Relaxed surfaces of Ge4Al2Se3TeGa2 (P2/m)

Miller indices refer to the conventional cell with roughly a = 6.8 Å, b = 3.9 Å, c = 22.9 Å, beta = 95.7°. A slab's termination, or an adsorbate's site, needn't be the most stable one. Unless it was free, the lattice is the bulk crystal's, which may come from another functional.

A (001) slab (4 Al, 4 Ga, 8 Ge, 6 Se and 2 Te atoms), relaxed in r2SCAN+rVV10 with the first 10 atoms held:
24
Lattice="3.9108 0 0 0 6.7641 0 0 0 33.7382" pbc="T T F"
Ge 0 0.012 11.723
Ge 1.955 3.376 11.679
Ga 0 0.05 14.142
Ga 1.955 3.327 14.101
Se 1.955 1.137 15.228
Te 0 4.495 15.419
Se 0 0.005 18.739
Se 1.955 3.383 18.755
Al 1.955 1.126 19.79
Al 0 4.515 19.796
Te 0 4.531 7.115
Se 1.955 1.127 7.337
Ga 0 2.219 8.411
Ga 1.955 5.694 8.444
Ge 0 2.251 10.829
Ge 1.955 5.648 10.869
Ge 1.955 1.125 22.234
Ge 0 4.511 22.238
Ge 0 2.253 23.108
Ge 1.955 5.636 23.114
Al 0 2.251 25.552
Al 1.955 5.634 25.557
Se 1.955 3.377 26.6
Se 0 6.761 26.602

A (001) slab (8 Al, 8 Ga, 16 Ge, 12 Se and 4 Te atoms), relaxed in r2SCAN+rVV10 with the first 24 atoms held:
48
Lattice="3.9108 0 0 0 6.7641 0 0 0 56.5362" pbc="T T F"
Se 0 0.005 18.739
Se 1.955 3.383 18.755
Al 1.955 1.126 19.79
Al 0 4.515 19.796
Ge 1.955 1.126 22.233
Ge 0 4.512 22.239
Ge 0 2.252 23.108
Ge 1.955 5.638 23.115
Al 0 2.249 25.552
Al 1.955 5.638 25.557
Se 1.955 3.381 26.592
Se 0 6.759 26.608
Te 0 2.269 29.928
Se 1.955 5.627 30.12
Ga 1.955 3.437 31.246
Ga 0 6.714 31.205
Ge 0 6.752 33.624
Ge 1.955 3.388 33.669
Ge 1.955 1.114 34.477
Ge 0 4.515 34.521
Ga 1.955 1.065 36.899
Ga 0 4.552 36.94
Se 1.955 5.64 38.026
Te 0 2.233 38.217
Te 0 4.527 7.107
Se 1.955 1.124 7.346
Ga 0 2.221 8.415
Ga 1.955 5.685 8.44
Ge 0 2.252 10.833
Ge 1.955 5.643 10.864
Ge 0 0.008 11.714
Ge 1.955 3.376 11.688
Ga 0 0.043 14.135
Ga 1.955 3.327 14.108
Se 1.955 1.131 15.222
Te 0 4.495 15.425
Se 1.955 1.121 41.549
Se 0 4.509 41.534
Al 0 2.254 42.587
Al 1.955 5.629 42.586
Ge 0 2.251 45.03
Ge 1.955 5.629 45.029
Ge 1.955 3.375 45.907
Ge 0 6.757 45.901
Al 1.955 3.373 48.35
Al 0 6.755 48.346
Se 1.955 1.116 49.393
Se 0 4.501 49.395
